Relaxed crystal structures

PtSi2P4 (P-3m1), relaxed in r2SCAN+rVV10:
{"group": "P-3m1", "cell": {"a": 3.62, "c": 12.647}, "sites": [["Pt", "1a", 0, 0, 0], ["Si", "2d", "1/3", "2/3", 0.2666], ["P", "2c", 0, 0, 0.342], ["P", "2d", "1/3", "2/3", 0.0887]]}

PtSi2P4 (P21/c), relaxed in r2SCAN+rVV10:
{"group": "P2_1/c", "cell": {"a": 7.463, "b": 5.712, "c": 5.689, "beta": 93.92}, "sites": [["Pt", "2a", 0, 0, 0], ["P", "4e", 0.0823, 0.6089, 0.8933], ["Si", "4e", 0.353, 0.4348, 0.0411], ["P", "4e", 0.3177, 0.4415, 0.4361]]}

PtSi2P4 (Pca21), relaxed in r2SCAN+rVV10:
{"group": "Pca2_1", "cell": {"a": 5.89, "b": 15.28, "c": 5.8}, "sites": [["Pt", "4a", -0.0045, 0.0958, 0], ["Si", "4a", 0.6163, 0.1246, 0.8815], ["P", "4a", 0.3802, 0.0528, 0.1152], ["Si", "4a", 0.4242, 0.2406, 0.4025], ["P", "4a", 0.4509, 0.2555, 0.0006], ["P", "4a", 0.5804, 0.3855, 0.8995], ["P", "4a", 0.5557, 0.3765, 0.5049]]}

PtSi2P4 (P2/m), relaxed in r2SCAN+rVV10:
{"group": "P2/m", "cell": {"a": 7.328, "b": 3.603, "c": 10.103, "beta": 95.2}, "sites": [["Pt", "1a", 0, 0, 0], ["Pt", "1e", 0.5, 0.5, 0], ["P", "2n", 0.8191, 0.5, 0.0627], ["P", "2m", 0.4718, 0, 0.1548], ["Si", "2m", 0.1772, 0, 0.2131], ["P", "2n", 0.1383, 0.5, 0.3516], ["Si", "2n", 0.8348, 0.5, 0.2838], ["P", "2m", 0.6639, 0, 0.3406]]}

PtSi2P4 (P2/m), relaxed in r2SCAN+rVV10:
{"group": "P2/m", "cell": {"a": 7.321, "b": 3.6, "c": 50.763, "beta": 94.13}, "sites": [["Pt", "1a", 0, 0, 0], ["Pt", "1e", 0.5, 0.5, 0], ["Pt", "2m", 0.6443, 0, 0.071], ["Pt", "2n", 0.144, 0.5, 0.0707], ["Pt", "2m", 0.2923, 0, 0.1414], ["Pt", "2n", 0.7926, 0.5, 0.1418], ["P", "2n", 0.8162, 0.5, 0.0138], ["P", "2m", 0.4643, 0, 0.0301], ["P", "2n", 0.4609, 0.5, 0.0849], ["P", "2n", 0.828, 0.5, 0.057], ["P", "2m", 0.1093, 0, 0.1006], ["P", "2m", 0.181, 0, 0.0407], ["P", "2n", 0.1091, 0.5, 0.1547], ["P", "2n", 0.4751, 0.5, 0.1283], ["P", "2m", 0.7586, 0, 0.1727], ["P", "2m", 0.8259, 0, 0.1117], ["Si", "2m", 0.4625, 0, 0.1837], ["P", "2n", 0.4195, 0.5, 0.2112], ["Si", "2n", 0.1173, 0.5, 0.1984], ["P", "2m", 0.9453, 0, 0.2098], ["Si", "2n", 0.4659, 0.5, 0.3283], ["Si", "2n", 0.4593, 0.5, 0.2832], ["Si", "2m", 0.8085, 0, 0.3112], ["Si", "2m", 0.1161, 0, 0.3007], ["P", "2n", 0.7711, 0.5, 0.3387], ["P", "2n", 0.1534, 0.5, 0.2731], ["P", "2m", 0.2985, 0, 0.34], ["P", "2m", 0.6275, 0, 0.2717], ["Si", "2n", 0.8243, 0.5, 0.4579], ["Si", "2n", 0.8173, 0.5, 0.4127], ["Si", "2m", 0.1669, 0, 0.4405], ["Si", "2m", 0.4747, 0, 0.4301], ["P", "2n", 0.1298, 0.5, 0.468], ["P", "2n", 0.5118, 0.5, 0.4026], ["P", "2m", 0.6568, 0, 0.4695], ["P", "2m", 0.9849, 0, 0.4011]]}

PtSi2P4 (P2/m), relaxed in r2SCAN+rVV10:
{"group": "P2/m", "cell": {"a": 7.341, "b": 3.603, "c": 10.686, "beta": 110.53}, "sites": [["Pt", "1a", 0, 0, 0], ["Pt", "1e", 0.5, 0.5, 0], ["P", "2n", 0.8423, 0.5, 0.061], ["P", "2m", 0.5309, 0, 0.1562], ["Si", "2m", 0.2588, 0, 0.2156], ["P", "2n", 0.2743, 0.5, 0.3554], ["Si", "2n", 0.9464, 0.5, 0.2825], ["P", "2m", 0.7996, 0, 0.3408]]}

PtSi2P4 (P-3), relaxed in r2SCAN+rVV10:
{"group": "P-3", "cell": {"a": 8.025, "c": 9.286}, "sites": [["Pt", "1a", 0, 0, 0], ["Pt", "3e", 0.5, 0, 0], ["P", "6g", 0.9899, 0.7426, 0.1405], ["P", "2d", "1/3", "2/3", 0.0537], ["Si", "2d", "1/3", "2/3", 0.2932], ["Si", "6g", 0.6836, 0.586, 0.2218], ["P", "2d", "2/3", "1/3", 0.3534], ["P", "6g", 0.1767, 0.835, 0.34]]}

PtSi2P4 (P-3), relaxed in r2SCAN+rVV10:
{"group": "P-3", "cell": {"a": 8.034, "c": 18.821}, "sites": [["Pt", "2d", "1/3", "2/3", 0.091], ["Pt", "6g", 0.8321, 0.667, 0.0875], ["P", "2c", 0, 0, 0.0585], ["P", "6g", 0.3522, 0.9256, 0.0204], ["P", "6g", 0.3224, 0.408, 0.1587], ["P", "2d", "2/3", "1/3", 0.1149], ["Si", "2d", "2/3", "1/3", 0.2323], ["Si", "6g", 0.0157, 0.2516, 0.1964], ["P", "2c", 0, 0, 0.2604], ["P", "6g", 0.5139, 0.5032, 0.2565], ["Si", "2c", 0, 0, 0.5606], ["Si", "6g", 0.3392, 0.9163, 0.5168], ["P", "2d", "1/3", "2/3", 0.5769], ["P", "6g", 0.8575, 0.1784, 0.5829]]}

PtSi2P4 (C2/m), no spin, relaxed in r2SCAN+rVV10:
{"group": "C2/m", "cell": {"a": 22.23, "b": 3.602, "c": 7.33, "beta": 114.9}, "sites": [["Pt", "2a", 0, 0, 0], ["Pt", "2d", 0, 0.5, 0.5], ["P", "4i", 0.5308, 0, 0.8506], ["P", "4i", 0.0774, 0, 0.5502], ["Si", "4i", 0.1068, 0, 0.2854], ["P", "4i", 0.6762, 0, 0.3196], ["Si", "4i", 0.641, 0, 0.9823], ["P", "4i", 0.1693, 0, 0.8406]]}

PtSi2P4 (P3), relaxed in r2SCAN+rVV10:
{"group": "P3", "cell": {"a": 8.044, "c": 9.387}, "sites": [["Pt", "1a", 0, 0, 0], ["Pt", "3d", 0.4986, 0.0003, -0.0033], ["P", "3d", 0.9934, 0.7452, 0.1407], ["Si", "3d", 0.0029, 0.2489, 0.8607], ["P", "1b", "1/3", "2/3", 0.0505], ["P", "1c", "2/3", "1/3", 0.9444], ["Si", "1b", "1/3", "2/3", 0.2859], ["Si", "1c", "2/3", "1/3", 0.7067], ["Si", "3d", 0.6854, 0.5863, 0.2126], ["P", "3d", 0.3127, 0.4116, 0.7805], ["P", "1c", "2/3", "1/3", 0.3403], ["P", "1b", "1/3", "2/3", 0.6564], ["P", "3d", 0.1847, 0.8392, 0.3356], ["P", "3d", 0.8031, 0.1494, 0.6553]]}

SiP (P-3), no spin, relaxed in r2SCAN+rVV10:
{"group": "P-3", "cell": {"a": 8.003, "c": 6.049}, "sites": [["Si", "2c", 0, 0, 0.6879], ["Si", "6g", 0.3389, 0.9139, 0.5512], ["P", "2d", "1/3", "2/3", 0.7413], ["P", "6g", 0.86, 0.1806, 0.7593]]}

PtSi2P4 (P-3), relaxed in r2SCAN+rVV10:
{"group": "P-3", "cell": {"a": 8.036, "c": 18.602}, "sites": [["Pt", "2d", "1/3", "2/3", 0.0919], ["Pt", "6g", 0.8319, 0.667, 0.0886], ["P", "2c", 0, 0, 0.0592], ["P", "6g", 0.3523, 0.9255, 0.0206], ["P", "6g", 0.3229, 0.4082, 0.1606], ["P", "2d", "2/3", "1/3", 0.1164], ["Si", "2d", "2/3", "1/3", 0.2352], ["Si", "6g", 0.0164, 0.2522, 0.1986], ["P", "2c", 0, 0, 0.2629], ["P", "6g", 0.5142, 0.5033, 0.2599], ["Si", "2c", 0, 0, 0.5616], ["Si", "6g", 0.6607, 0.0863, 0.5169], ["P", "2d", "2/3", "1/3", 0.5785], ["P", "6g", 0.1404, 0.8196, 0.5834]]}

PtSi2P4 (Pna21), relaxed in r2SCAN+rVV10:
{"group": "Pna2_1", "cell": {"a": 5.784, "b": 5.796, "c": 26.675}, "sites": [["Pt", "4a", 0.0456, 0.0082, 0], ["Pt", "4a", 0.0481, 0.5007, 0.1081], ["Si", "4a", 0.0401, 0.0015, 0.2127], ["Si", "4a", 0.0442, 0.5069, 0.3197], ["Si", "4a", 0.0535, 0.0696, 0.4174], ["Si", "4a", 0.0736, 0.6104, 0.4796], ["P", "4a", 0.0538, 0.5621, 0.9043], ["P", "4a", 0.0657, 0.0982, 0.8431], ["P", "4a", 0.0647, 0.1107, 0.6297], ["P", "4a", 0.0685, 0.608, 0.6914], ["P", "4a", 0.1489, 0.6106, 0.2376], ["P", "4a", 0.1528, 0.1147, 0.2969], ["P", "4a", 0.1574, 0.113, 0.0844], ["P", "4a", 0.1599, 0.6167, 0.0242]]}
